Relaxed structures from a DFT study of Al(iBu)3 adsorbed on hydroxylated α-Al2O3(0001), with 15.3 bridging OH per nm²

They can include metastable forms and reference structures, such as a clean host or a free molecule. Learned potentials proposed many of the starting structures, and made any amorphous part.

The free adsorbate (AlC12H27), relaxed in r2SCAN+rVV10:
40
AlC12H27
Al 0.089 -0.455 -0.243
C 1.794 -0.324 2.382
C 2.572 0.031 1.115
C 4.066 -0.197 1.328
C 2.026 -0.763 -0.087
H 2.162 0.219 3.255
H 0.725 -0.085 2.29
H 1.872 -1.394 2.592
H 2.419 1.101 0.919
H 4.633 0.068 0.434
H 4.26 -1.252 1.544
H 4.451 0.393 2.164
H 2.248 -1.828 0.062
H 2.566 -0.469 -0.995
C -2.712 -0.923 1.545
C -2.649 -1.554 0.156
C -3.59 -2.754 0.077
C -1.204 -1.933 -0.197
H -2.105 -0.013 1.601
H -3.733 -0.653 1.822
H -2.336 -1.623 2.297
H -2.999 -0.805 -0.567
H -4.622 -2.475 0.306
H -3.572 -3.203 -0.918
H -3.283 -3.522 0.793
H -1.181 -2.436 -1.176
H -0.851 -2.698 0.51
C 0.138 1.386 -2.883
C 0.308 2.129 -1.559
C -0.104 3.591 -1.715
C -0.479 1.42 -0.444
H 0.683 1.87 -3.697
H 0.505 0.354 -2.822
H -0.919 1.345 -3.164
H 1.374 2.106 -1.299
H 0.031 4.138 -0.78
H 0.477 4.095 -2.491
H -1.161 3.658 -1.99
H -0.345 1.966 0.5
H -1.552 1.487 -0.668

A slab (Al50C12H48O84), relaxed in r2SCAN+rVV10 with the first 35 atoms held:
194
Lattice="12.5758 0 0 -6.2879 10.891 0 0 0 31" pbc="T T F"
Al 0.001 0 5
Al 8.085 1.556 5
Al 3.594 3.112 5
Al -0.897 4.668 5
Al 7.187 6.224 5
Al 2.696 7.78 5
Al -1.796 9.335 5
O 11.002 0.59 5.137
O 1.299 1.069 5.137
O 3.871 1.453 5.137
O 6.511 2.146 5.137
O 9.383 2.625 5.137
O -0.621 3.009 5.137
O 2.019 3.702 5.137
O 4.892 4.181 5.137
O 7.464 4.565 5.137
O -2.472 5.258 5.137
O 0.401 5.737 5.137
O 2.972 6.121 5.137
O 5.612 6.814 5.137
O -4.091 7.293 5.137
O -1.519 7.677 5.137
O 1.121 8.369 5.137
O 3.994 8.848 5.137
O 6.565 9.233 5.137
O -3.37 9.925 5.137
O -0.498 10.404 5.137
O 2.074 10.789 5.137
Al 5.391 1.038 6.002
Al 0.899 2.594 6.002
Al 8.984 4.149 6.002
Al 4.492 5.705 6.002
Al 0.001 7.261 6.002
Al -4.49 8.817 6.002
Al 3.594 10.373 6.002
Al 2.696 0.52 6.283
Al 10.78 2.075 6.28
Al 6.288 3.63 6.282
Al 1.797 5.186 6.281
Al -2.692 6.742 6.28
Al 5.39 8.298 6.28
Al 0.898 9.854 6.279
O 4.274 0.064 7.28
O 6.788 0.559 7.277
O 9.597 0.933 7.278
O -0.216 1.62 7.279
O 2.298 2.113 7.279
O 5.106 2.49 7.279
O 7.869 3.178 7.28
O 10.383 3.668 7.275
O 0.616 4.042 7.278
O 3.379 4.732 7.28
O 5.89 5.232 7.284
O 8.702 5.603 7.282
O -1.112 6.287 7.278
O 1.398 6.781 7.273
O 4.213 7.156 7.284
O 6.971 7.843 7.284
O -3.094 8.335 7.281
O -0.284 8.711 7.276
O 2.477 9.401 7.274
O 4.994 9.893 7.279
O -4.778 10.263 7.284
Al 7.192 6.222 8.148
Al 2.69 7.777 8.145
Al -0.002 0.002 8.151
Al 8.082 1.556 8.152
Al 3.595 3.111 8.155
Al -0.894 4.663 8.151
Al -1.793 9.333 8.152
Al 5.386 1.036 8.613
Al 0.899 2.589 8.614
Al 8.986 4.145 8.612
Al 4.491 5.707 8.617
Al -0.002 7.256 8.611
Al -4.491 8.817 8.613
Al 3.584 10.381 8.604
O 3.791 8.746 9.443
O 8.357 0.121 9.46
O 11.19 0.47 9.464
O 1.112 0.951 9.462
O 3.87 1.676 9.464
O 6.694 2.033 9.466
O 9.2 2.516 9.467
O -0.619 3.224 9.465
O 2.206 3.585 9.468
O 4.708 4.079 9.47
O 7.456 4.785 9.451
O -2.275 5.141 9.453
O 0.22 5.626 9.465
O 2.965 6.341 9.453
O 5.817 6.717 9.494
O 8.289 7.196 9.492
O -1.52 7.896 9.461
O 1.301 8.254 9.462
O 6.561 9.427 9.484
O -3.184 9.808 9.466
O -0.684 10.295 9.463
Al 5.34 8.308 10.349
Al 2.701 0.513 10.393
Al 10.786 2.065 10.393
Al 6.287 3.623 10.392
Al 1.801 5.181 10.394
Al -2.675 6.733 10.383
Al 0.896 9.85 10.385
Al 12.565 0.011 10.727
Al 8.063 1.572 10.723
Al 3.57 3.125 10.73
Al -0.912 4.679 10.723
Al 7.194 6.212 10.716
Al 2.666 7.792 10.716
Al -1.817 9.349 10.726
O 8.746 5.737 11.503
O 4.237 7.327 11.504
O -4.759 10.415 11.548
O 6.934 0.443 11.604
O 9.604 1.092 11.57
O -0.422 1.524 11.632
O 2.442 1.991 11.604
O 5.115 2.662 11.572
O 7.663 3.096 11.62
O -2.041 3.549 11.608
H 8.42 3.706 11.636
O 0.627 4.208 11.57
O 3.173 4.651 11.626
O 6.049 5.122 11.612
H 3.928 5.262 11.64
O -1.31 6.203 11.622
O 1.553 6.668 11.609
O -2.943 8.211 11.609
O -0.275 8.874 11.565
O 2.272 9.323 11.606
O 5.144 9.755 11.572
H 3.016 9.947 11.627
O -2.215 10.871 11.622
H 4.826 0.594 11.656
H 0.333 2.137 11.666
H -0.554 6.814 11.654
H 7.59 8.359 11.718
O 6.856 7.712 11.84
H 7.303 0.168 12.446
H 8.94 5.829 12.437
H 4.425 7.404 12.447
H -2.575 7.91 12.444
H 9.763 1.349 12.479
H 2.787 1.714 12.456
H 5.28 2.893 12.486
H -1.669 3.283 12.452
H 0.794 4.453 12.48
H 6.404 4.843 12.462
H 1.907 6.416 12.466
H -0.108 9.106 12.478
H 5.324 9.578 12.497
H -4.605 10.616 12.471
H 3.143 8.249 13.583
H -3.422 9.647 13.647
H 7.809 5.069 13.757
Al 6.669 7.517 13.771
H 4.511 6.081 13.976
H 6.592 10.076 14.057
H 1.812 0.989 14.223
H 8.893 6.342 14.236
C 7.853 5.991 14.357
C 4.796 7.063 14.387
C 7.202 9.292 14.538
H 2.217 6.157 14.623
C 3.516 7.908 14.556
C -3.922 9.799 14.612
C 2.426 0.407 14.921
H 3.451 0.789 14.884
H 4.484 9.831 14.909
C 2.4 7.075 15.191
H 1.46 7.632 15.255
H 7.004 3.537 15.372
H 5.118 6.816 15.415
C 3.763 9.164 15.385
H 5.687 4.712 15.465
H -3.101 7.964 15.453
H 2.835 9.722 15.537
H 6.806 9.279 15.567
C -3.118 9.034 15.66
H -2.084 9.388 15.706
H 9.386 4.206 15.834
C 7.681 5.534 15.823
H 2.026 0.605 15.92
C 6.64 4.419 15.91
H 2.68 6.769 16.203
C 8.998 5.042 16.424
H -2.82 5.829 16.425
H 7.333 6.378 16.437
H 4.161 8.904 16.371
H -3.561 9.169 16.652
H 6.452 4.123 16.945
H 8.868 4.697 17.453

A slab (Al50C12H48O84), relaxed in r2SCAN+rVV10 with the first 35 atoms held:
194
Lattice="12.5758 0 0 -6.2879 10.891 0 0 0 31" pbc="T T F"
Al 0.001 0 5
Al 8.085 1.556 5
Al 3.594 3.112 5
Al -0.897 4.668 5
Al 7.187 6.224 5
Al 2.696 7.78 5
Al -1.796 9.335 5
O 11.002 0.59 5.137
O 1.299 1.069 5.137
O 3.871 1.453 5.137
O 6.511 2.146 5.137
O 9.383 2.625 5.137
O -0.621 3.009 5.137
O 2.019 3.702 5.137
O 4.892 4.181 5.137
O 7.464 4.565 5.137
O -2.472 5.258 5.137
O 0.401 5.737 5.137
O 2.972 6.121 5.137
O 5.612 6.814 5.137
O -4.091 7.293 5.137
O -1.519 7.677 5.137
O 1.121 8.369 5.137
O 3.994 8.848 5.137
O 6.565 9.233 5.137
O -3.37 9.925 5.137
O -0.498 10.404 5.137
O 2.074 10.789 5.137
Al 5.391 1.038 6.002
Al 0.899 2.594 6.002
Al 8.984 4.149 6.002
Al 4.492 5.705 6.002
Al 0.001 7.261 6.002
Al -4.49 8.817 6.002
Al 3.594 10.373 6.002
Al 2.696 0.519 6.28
Al 10.779 2.075 6.279
Al 6.289 3.632 6.282
Al 1.797 5.188 6.28
Al -2.695 6.742 6.283
Al 5.391 8.297 6.281
Al 0.9 9.854 6.281
O 4.276 0.064 7.285
O 6.786 0.556 7.282
O 9.597 0.932 7.276
O -0.219 1.623 7.274
O 2.299 2.114 7.277
O 5.103 2.485 7.282
O 7.868 3.176 7.28
O 10.381 3.671 7.277
O 0.613 4.045 7.277
O 3.377 4.733 7.277
O 5.891 5.226 7.278
O 8.699 5.601 7.278
O -1.115 6.292 7.28
O 1.399 6.782 7.277
O 4.209 7.155 7.278
O 6.972 7.845 7.28
O -3.092 8.345 7.287
O -0.282 8.716 7.283
O 2.48 9.399 7.279
O 4.992 9.893 7.275
O -4.77 10.268 7.283
Al 12.572 -0.001 8.144
Al 3.592 3.115 8.149
Al 8.087 1.554 8.152
Al -0.901 4.668 8.152
Al 7.188 6.223 8.154
Al 2.698 7.776 8.152
Al -1.791 9.335 8.152
Al 5.39 1.039 8.613
Al 0.889 2.603 8.603
Al 8.979 4.149 8.614
Al 4.491 5.704 8.613
Al 0.001 7.259 8.613
Al -4.492 8.819 8.617
Al 3.59 10.369 8.611
O 1.094 0.966 9.441
O 8.361 0.118 9.458
O 11.182 0.475 9.463
O 3.868 1.652 9.48
O 6.696 2.032 9.465
O 9.197 2.517 9.464
O -0.625 3.233 9.462
O 2.207 3.588 9.456
O 4.705 4.067 9.459
O 7.462 4.788 9.463
O -2.289 5.146 9.466
O 0.216 5.629 9.464
O 2.972 6.34 9.463
O 5.797 6.699 9.468
O 8.299 7.189 9.465
O -1.524 7.902 9.458
O 1.311 8.255 9.46
O 3.811 8.74 9.465
O 6.562 9.455 9.459
O -3.173 9.835 9.499
O -0.696 10.308 9.498
Al 2.644 0.534 10.351
Al 10.778 2.072 10.39
Al 6.293 3.628 10.391
Al 1.8 5.18 10.388
Al -2.698 6.736 10.396
Al 5.393 8.292 10.392
Al 0.917 9.848 10.388
Al 12.544 0.013 10.714
Al 8.067 1.574 10.723
Al 3.579 3.13 10.721
Al -0.92 4.685 10.723
Al 7.164 6.24 10.729
Al 2.679 7.792 10.724
Al -1.798 9.329 10.725
O 2.447 1.984 11.549
O -0.249 8.86 11.541
O -4.755 10.441 11.539
O 6.939 0.434 11.591
O 9.607 1.095 11.563
O -0.419 1.539 11.616
H 0.318 2.173 11.623
O 5.115 2.653 11.552
O 7.661 3.092 11.624
O -2.05 3.556 11.603
O 0.622 4.205 11.568
O 3.168 4.643 11.625
O 6.035 5.108 11.606
O 8.704 5.773 11.571
O -1.32 6.209 11.616
O 1.55 6.662 11.607
H -0.567 6.823 11.644
O 4.219 7.318 11.568
O 6.764 7.765 11.625
O -2.951 8.233 11.588
H 7.519 8.377 11.648
O 2.279 9.314 11.625
O 5.145 9.777 11.612
H 4.903 0.582 11.693
H 8.414 3.706 11.661
H 3.922 5.257 11.66
H 3.032 9.929 11.66
O -2.129 10.841 11.833
H 6.399 4.827 12.449
H 1.926 6.386 12.447
H 7.277 0.17 12.451
H 9.779 1.312 12.479
H 2.562 1.795 12.485
H 5.263 2.873 12.473
H -1.697 3.289 12.455
H 0.788 4.462 12.475
H 8.861 6.001 12.489
H 4.387 7.562 12.478
H -2.648 7.991 12.466
H -0.044 9.002 12.465
H 5.525 9.507 12.451
H -4.652 10.722 12.454
H 5.973 1.526 13.495
H 1.377 0.981 13.688
H -1.353 8.332 13.77
Al -2.298 10.796 13.787
H -2.392 6.231 13.949
H 8.208 1.502 14.236
H -4.007 8.189 14.205
C 2.129 0.535 14.356
C 5.47 1.129 14.382
H 3.207 3.053 14.363
H 1.456 3.232 14.486
C -1.972 8.92 14.464
H -4.647 10.498 14.692
H 5.075 2.011 14.907
C -2.814 6.555 14.906
C -3.166 8.045 14.903
H 0.543 10.411 14.896
C 2.357 2.943 15.042
H 8.894 5.93 15.144
C 6.566 0.52 15.276
C 7.841 1.366 15.258
H -1.312 9.02 15.338
C 2.2 1.512 15.55
H 7.635 2.365 15.655
H -2.047 6.356 15.661
H 8.64 0.92 15.858
H 0.062 1.632 15.851
H 2.486 3.654 15.861
H 3.077 1.275 16.17
C -3.644 8.451 16.296
C 0.96 1.413 16.437
H -3.841 9.521 16.365
H -4.554 7.918 16.583
C 6.076 0.356 16.712
H -1.131 10.659 16.762
H 0.847 0.409 16.852
H -2.87 8.214 17.033
H 5.86 1.339 17.141
H 1 2.121 17.27
H 0.535 10.761 17.345

A slab (Al50C12H48O84), relaxed in r2SCAN+rVV10 with the first 35 atoms held:
194
Lattice="12.5758 0 0 -6.2879 10.891 0 0 0 31" pbc="T T F"
Al 0.001 0 5
Al 8.085 1.556 5
Al 3.594 3.112 5
Al -0.897 4.668 5
Al 7.187 6.224 5
Al 2.696 7.78 5
Al -1.796 9.335 5
O 11.002 0.59 5.137
O 1.299 1.069 5.137
O 3.871 1.453 5.137
O 6.511 2.146 5.137
O 9.383 2.625 5.137
O -0.621 3.009 5.137
O 2.019 3.702 5.137
O 4.892 4.181 5.137
O 7.464 4.565 5.137
O -2.472 5.258 5.137
O 0.401 5.737 5.137
O 2.972 6.121 5.137
O 5.612 6.814 5.137
O -4.091 7.293 5.137
O -1.519 7.677 5.137
O 1.121 8.369 5.137
O 3.994 8.848 5.137
O 6.565 9.233 5.137
O -3.37 9.925 5.137
O -0.498 10.404 5.137
O 2.074 10.789 5.137
Al 5.391 1.038 6.002
Al 0.899 2.594 6.002
Al 8.984 4.149 6.002
Al 4.492 5.705 6.002
Al 0.001 7.261 6.002
Al -4.49 8.817 6.002
Al 3.594 10.373 6.002
Al 2.696 0.519 6.282
Al 10.78 2.075 6.282
Al 6.29 3.632 6.281
Al 1.798 5.186 6.28
Al -2.695 6.742 6.279
Al 5.391 8.299 6.282
Al 0.899 9.854 6.279
O 4.277 0.065 7.279
O 6.791 0.557 7.28
O 9.596 0.929 7.281
O -0.214 1.622 7.279
O 2.302 2.119 7.286
O 5.11 2.49 7.283
O 7.869 3.177 7.278
O 10.384 3.67 7.272
O 0.623 4.043 7.282
O 3.379 4.731 7.284
O 5.887 5.226 7.28
O 8.7 5.603 7.274
O -1.113 6.288 7.275
O 1.401 6.781 7.276
O 4.204 7.156 7.282
O 6.968 7.847 7.281
O -3.094 8.338 7.275
O -0.285 8.712 7.278
O 2.478 9.402 7.279
O 4.991 9.894 7.281
O -4.777 10.268 7.279
Al -0.899 4.663 8.149
Al 2.692 7.781 8.147
Al -1.801 9.333 8.146
Al -0.001 0.004 8.151
Al 8.086 1.56 8.156
Al 3.603 3.112 8.155
Al 7.189 6.222 8.154
Al 5.399 1.034 8.61
Al 0.907 2.596 8.617
Al 8.982 4.151 8.61
Al 4.494 5.706 8.614
Al -0.008 7.259 8.602
Al -4.501 8.817 8.613
Al 3.592 10.377 8.612
O 7.465 4.8 9.449
O 0.21 5.627 9.447
O 8.359 0.108 9.479
O 11.185 0.484 9.473
O 1.124 0.962 9.458
O 3.878 1.66 9.461
O 6.704 2.026 9.47
O 9.206 2.514 9.451
O -0.611 3.238 9.457
O 2.229 3.594 9.5
O 4.699 4.079 9.489
O -2.286 5.143 9.457
O 2.97 6.317 9.475
O 5.795 6.713 9.459
O 8.295 7.191 9.466
O -1.527 7.892 9.457
O 1.304 8.249 9.456
O 3.795 8.741 9.47
O 6.554 9.464 9.472
O -3.19 9.806 9.463
O -0.685 10.293 9.471
Al 2.701 0.503 10.395
Al 10.79 2.102 10.398
Al 6.324 3.648 10.392
Al 1.768 5.177 10.362
Al -2.704 6.723 10.388
Al 5.38 8.305 10.385
Al 0.895 9.844 10.379
Al -0.005 0.04 10.716
Al 8.112 1.57 10.728
Al 3.632 3.076 10.728
Al -0.909 4.686 10.726
Al 7.161 6.265 10.732
Al 2.661 7.767 10.72
Al -1.829 9.312 10.713
O 4.211 7.363 11.548
O 6.916 0.482 11.629
O 9.635 1.217 11.631
O -0.399 1.562 11.603
O 2.476 1.99 11.585
H 0.342 2.187 11.647
O 5.172 2.756 11.614
O 7.692 3.104 11.584
O -2.05 3.585 11.579
O 0.647 4.219 11.564
O 6.019 5.137 11.561
O 8.696 5.772 11.563
O -1.316 6.215 11.602
O 1.552 6.624 11.557
H -0.58 6.85 11.589
O 6.742 7.799 11.619
O -2.958 8.204 11.6
O -0.273 8.876 11.557
O 2.232 9.285 11.634
O 5.083 9.85 11.619
O -4.774 10.437 11.574
O -2.228 10.822 11.63
H 4.882 0.431 11.658
H 8.451 3.707 11.652
H 4.066 5.196 11.653
H 7.494 8.414 11.658
H 3.068 9.765 11.669
O 3.277 4.618 11.792
H 10.077 0.406 11.897
H 5.617 1.962 11.92
H -1.833 3.235 12.446
H 6.25 4.803 12.433
H 7.29 0.22 12.476
H 2.759 1.776 12.478
H 0.749 4.501 12.482
H 8.868 5.965 12.484
H 1.682 6.408 12.487
H 4.405 7.4 12.486
H -2.616 7.942 12.458
H -0.088 9.048 12.481
H 5.431 9.545 12.463
H -4.617 10.678 12.489
H 0.044 6.769 13.549
H 5.222 6.238 13.615
Al 3.118 4.602 13.746
H 3.074 0.037 13.895
H 4.031 2.206 13.856
H 1.337 1.908 13.993
H 2.19 7.953 13.999
H 7.209 4.818 14.228
H 6.013 3.514 14.289
H 0.576 4.459 14.359
C 1.32 5.268 14.44
C 4.568 5.835 14.4
C 3.298 2.739 14.481
C 0.544 6.599 14.507
C 2.541 0.331 14.806
C 2.103 1.801 14.776
H 4.052 6.71 14.822
C 1.451 7.794 14.788
C 6.505 4.288 14.883
H 0.868 8.716 14.882
H -4.597 10.547 14.955
H -1.251 5.702 15.346
H 3.843 2.866 15.429
H 1.709 5.111 15.466
C 5.509 5.277 15.485
H 6.856 6.969 15.488
H 3.236 0.17 15.636
C -0.566 6.527 15.557
H -1.149 7.453 15.592
H 7.105 3.794 15.651
H 1.99 7.653 15.73
C 1.432 2.134 16.107
H 1.065 3.159 16.14
H 4.913 4.74 16.235
C 6.263 6.393 16.207
H 0.587 1.467 16.299
H -0.143 6.362 16.553
H 5.573 7.084 16.695
H 2.149 2.008 16.925
H 6.944 6 16.968

The free adsorbate (AlC12H27), relaxed in r2SCAN+rVV10:
40
AlC12H27
Al -0.142 -0.262 -1.004
C 0.629 -2.195 1.493
C 1.748 -1.984 0.474
C 2.704 -3.174 0.488
C 1.169 -1.731 -0.931
H 1.023 -2.387 2.494
H -0.032 -1.323 1.568
H 0.007 -3.047 1.206
H 2.318 -1.097 0.778
H 3.519 -3.03 -0.224
H 2.174 -4.088 0.206
H 3.141 -3.33 1.478
H 0.687 -2.659 -1.273
H 1.995 -1.55 -1.631
C -2.66 0.665 0.992
C -2.981 0.44 -0.484
C -4.46 0.101 -0.658
C -2.068 -0.646 -1.072
H -1.622 0.983 1.136
H -3.3 1.431 1.435
H -2.806 -0.261 1.557
H -2.788 1.381 -1.015
H -5.105 0.887 -0.258
H -4.709 -0.04 -1.711
H -4.699 -0.829 -0.133
H -2.347 -0.832 -2.12
H -2.268 -1.598 -0.56
C 2.355 3.277 -0.682
C 1.781 1.907 -0.327
C 1.502 1.829 1.172
C 0.51 1.59 -1.129
H 3.266 3.493 -0.118
H 2.592 3.341 -1.746
H 1.626 4.062 -0.457
H 2.543 1.153 -0.567
H 1.131 0.842 1.467
H 2.398 2.032 1.762
H 0.741 2.563 1.454
H -0.273 2.313 -0.864
H 0.707 1.771 -2.198
